Relaxed structures: R-3m RbSmO2(10-14) on I-42d CuGaS2(110)

3 cells of RbSmO2(10-14) on 2 of CuGaS2(110), with [20-2-1] along [1-10]; the film is strained by −2.4% and −2.6% in the plane and +1.8% along its normal. The learned potential PET-MAD placed the film on the substrate, for up to three pairs of terminations. DFT then relaxed up to 6 Å on each side of the interface, with the rest of the substrate held and the rest of the film rigid, and the same atoms of each slab alone.

The interface (24 Cu, 24 Ga, 42 O, 21 Rb, 48 S and 21 Sm atoms), relaxed in r2SCAN+rVV10:
180
Lattice="4.3727 6.0972 0 -8.5019 6.0972 0 0 0 53.76" pbc="T T F"
S -3.189 2.337 6.86
S -5.254 8.434 6.86
S -7.486 5.406 7.185
S -1.048 5.406 7.185
Cu -1.369 3.237 7.714
Ga -5.573 6.471 7.705
Ga 0.864 6.471 7.705
Cu -3.434 9.334 7.714
Cu -6.149 8.968 8.882
Cu 0.289 8.968 8.882
S 0.088 2.283 9.093
S -4.242 5.25 9.06
S 2.195 5.25 9.06
Ga -2.126 6.092 9.057
Ga 4.312 6.092 9.057
S -1.976 8.38 9.093
S -3.174 2.287 10.926
Ga -1.013 3.061 10.937
S -7.455 5.346 10.944
S -1.018 5.346 10.944
Cu -5.294 6.093 10.922
Cu 1.143 6.093 10.922
S -5.239 8.384 10.926
Ga -3.078 9.158 10.937
Cu 0 0 12.813
S 0.029 2.285 12.814
Ga -4.251 3.049 12.813
Ga 2.186 3.049 12.813
S -4.22 5.337 12.811
S 2.218 5.337 12.811
Cu -2.065 6.097 12.813
S -2.035 8.382 12.814
S -3.187 2.288 14.69
Cu -1.032 3.049 14.688
S -1.003 5.334 14.687
Ga -5.283 6.097 14.688
Ga 1.154 6.097 14.688
S -5.252 8.385 14.69
Cu -3.097 9.146 14.688
S -3.067 11.431 14.687
Ga 0 0 16.564
S 0.031 2.288 16.562
Cu -4.251 3.049 16.564
Cu 2.186 3.049 16.564
S -4.221 5.334 16.566
S 2.216 5.334 16.566
Ga -2.065 6.097 16.564
S -2.033 8.385 16.562
Ga -1.032 3.049 18.44
S -7.438 5.337 18.442
S -1.001 5.337 18.442
Cu -5.283 6.097 18.44
Cu 1.154 6.097 18.44
S -5.254 8.382 18.438
S 1.183 8.382 18.438
Ga -3.097 9.146 18.44
Cu 0 0 20.316
S 0.029 2.285 20.317
Ga -4.251 3.049 20.316
Ga 2.186 3.049 20.316
S -4.22 5.337 20.314
S 2.218 5.337 20.314
Cu -2.065 6.097 20.316
S -2.035 8.382 20.317
S -3.187 2.288 22.193
Cu -1.032 3.049 22.191
S -1.003 5.334 22.19
Ga -5.283 6.097 22.191
Ga 1.154 6.097 22.191
S -5.252 8.385 22.193
Cu -3.097 9.146 22.191
S -3.067 11.431 22.19
S 2.257 5.312 24.04
Ga -2.063 6.114 24.045
Ga 0.022 0.033 24.063
S 0.051 2.313 24.06
S -4.224 5.356 24.085
S -2.08 8.398 24.064
Cu 0.074 9.157 24.062
Cu -6.27 9.11 24.159
S -3.147 2.261 25.871
S -7.392 5.319 25.926
S -0.938 5.368 25.885
Cu 1.251 6.048 25.928
Ga -3.267 9.129 25.91
Ga -1.002 3.082 25.954
Cu -5.16 6.002 26.122
S -5.36 8.334 26.131
Ga -4.537 3.516 27.08
Cu 3.996 6.206 27.306
Cu -2.351 6.297 27.311
S -2.01 8.48 27.718
S -0.089 2.275 27.839
S 2.066 5.383 27.895
Ga 2.065 3.16 28.108
S -4.176 5.409 28.132
O -6.112 8.767 29.827
Rb -3.325 9.847 30.386
Rb -0.42 7.772 30.505
Sm 0.047 2.696 30.909
O -0.384 4.903 30.902
Rb 2.33 5.772 30.916
Sm -5.486 6.666 30.903
O -3.252 7.006 30.91
Sm -2.638 4.823 31.004
O -2.155 2.478 31.202
O -5.013 4.487 31.216
O -7.818 6.543 31.223
O 0.154 2.675 33.194
O -5.548 6.754 33.18
O -2.726 4.694 33.265
Sm -5.056 4.428 33.538
Sm -7.856 6.489 33.535
Rb -2.816 7.538 33.54
Sm -2.204 2.425 33.565
Rb -0.018 5.504 33.579
Rb -5.618 9.569 33.562
O 2.711 6.271 33.836
O -0.108 8.309 33.846
O -2.977 10.343 33.853
O -2.246 2.407 35.957
O -5.08 4.44 35.957
O -7.914 6.472 35.957
Rb 0.504 3.178 36.217
Rb -2.33 5.21 36.217
Sm 2.693 6.224 36.216
Rb -5.164 7.242 36.217
Sm -0.141 8.257 36.216
Sm -2.975 10.289 36.216
O 0.423 5.974 36.475
O -2.411 8.007 36.475
O -5.245 10.039 36.475
O 2.603 6.177 38.617
O -0.231 8.209 38.617
O -3.065 10.242 38.617
Rb -1.853 2.882 38.876
Rb -4.687 4.914 38.876
Sm 0.335 5.929 38.876
Rb -7.521 6.947 38.876
Sm -2.499 7.961 38.876
Sm -5.333 9.993 38.876
O 0.899 3.647 39.134
O -1.935 5.679 39.134
O -4.769 7.711 39.134
O 0.245 5.881 41.276
O -2.589 7.913 41.276
O -5.423 9.946 41.276
Sm 0.812 3.601 41.535
Sm -2.022 5.633 41.535
Rb 2.996 6.651 41.536
Sm -4.856 7.665 41.535
Rb 0.162 8.684 41.536
Rb -2.672 10.716 41.536
O -1.458 3.351 41.794
O -4.292 5.383 41.794
O -7.126 7.416 41.794
O 0.793 3.546 43.81
O -2.041 5.579 43.81
O -4.875 7.611 43.81
Sm -1.463 3.39 44.128
Sm -4.297 5.423 44.128
Rb 0.662 6.361 44.133
Sm -7.131 7.455 44.128
Rb -2.172 8.393 44.133
Rb -5.006 10.425 44.133
O -0.933 1.138 44.366
O -3.767 3.171 44.366
O -6.601 5.203 44.366
O -1.528 3.295 46.409
O -4.361 5.327 46.409
O -7.195 7.36 46.409
Sm -1.025 1.014 46.534
Sm -3.859 3.046 46.534
Sm -6.693 5.079 46.534
O 1.131 7.007 46.809
O -1.703 9.039 46.809
O -4.537 11.072 46.809
Rb 1.193 4.101 47.116
Rb -1.641 6.133 47.116
Rb -4.475 8.165 47.116

The strained slab of R-3m RbSmO2(10-14) alone (42 O, 21 Rb and 21 Sm atoms), relaxed in r2SCAN+rVV10:
84
Lattice="4.3727 6.0972 0 -8.5019 6.0972 0 0 0 30.24" pbc="T T F"
Rb 2.404 5.965 6.809
Rb -0.43 7.997 6.808
Rb -3.264 10.03 6.804
O -0.331 5.143 7.056
O -3.165 7.175 7.056
O -5.999 9.208 7.056
Sm 0.245 2.954 7.303
Sm -2.589 4.987 7.303
Sm -5.423 7.019 7.303
O -2.107 2.668 7.436
O -4.941 4.7 7.436
O -7.775 6.733 7.436
O 0.155 2.828 9.537
O -2.679 4.861 9.537
O -5.513 6.893 9.537
Sm -2.188 2.554 9.788
Sm -5.022 4.586 9.788
Rb 0.05 5.67 9.82
Sm -7.856 6.618 9.788
Rb -2.784 7.702 9.82
Rb -5.618 9.734 9.82
O 2.735 6.426 10.084
O -0.099 8.458 10.084
O -2.933 10.491 10.084
O -2.22 2.558 12.202
O -5.054 4.591 12.202
O -7.888 6.623 12.202
Rb 0.531 3.328 12.462
Rb -2.303 5.361 12.462
Sm 2.719 6.375 12.461
Rb -5.137 7.393 12.462
Sm -0.115 8.407 12.461
Sm -2.949 10.44 12.461
O 0.449 6.125 12.72
O -2.384 8.158 12.72
O -5.218 10.19 12.72
O 2.629 6.328 14.862
O -0.205 8.36 14.862
O -3.039 10.392 14.862
Rb -1.827 3.033 15.121
Rb -4.661 5.065 15.121
Sm 0.362 6.08 15.121
Rb -7.495 7.098 15.121
Sm -2.472 8.112 15.121
Sm -5.306 10.144 15.121
O 0.926 3.797 15.379
O -1.908 5.83 15.379
O -4.742 7.862 15.379
O 0.271 6.032 17.521
O -2.563 8.064 17.521
O -5.397 10.097 17.521
Sm 0.838 3.751 17.78
Sm -1.996 5.784 17.78
Rb 3.022 6.802 17.781
Sm -4.83 7.816 17.78
Rb 0.188 8.835 17.781
Rb -2.646 10.867 17.781
O -1.432 3.502 18.039
O -4.266 5.534 18.039
O -7.1 7.567 18.039
O 0.819 3.697 20.055
O -2.015 5.729 20.055
O -4.849 7.762 20.055
Sm -1.437 3.541 20.373
Sm -4.271 5.574 20.373
Rb 0.688 6.511 20.378
Sm -7.104 7.606 20.373
Rb -2.146 8.544 20.378
Rb -4.98 10.576 20.378
O -0.907 1.289 20.611
O -3.741 3.321 20.611
O -6.575 5.354 20.611
O -1.501 3.446 22.654
O -4.335 5.478 22.654
O -7.169 7.51 22.654
Sm -0.999 1.165 22.779
Sm -3.833 3.197 22.779
Sm -6.667 5.23 22.779
O 1.157 7.158 23.054
O -1.676 9.19 23.054
O -4.511 11.223 23.054
Rb 1.22 4.251 23.361
Rb -1.615 6.284 23.361
Rb -4.449 8.316 23.361
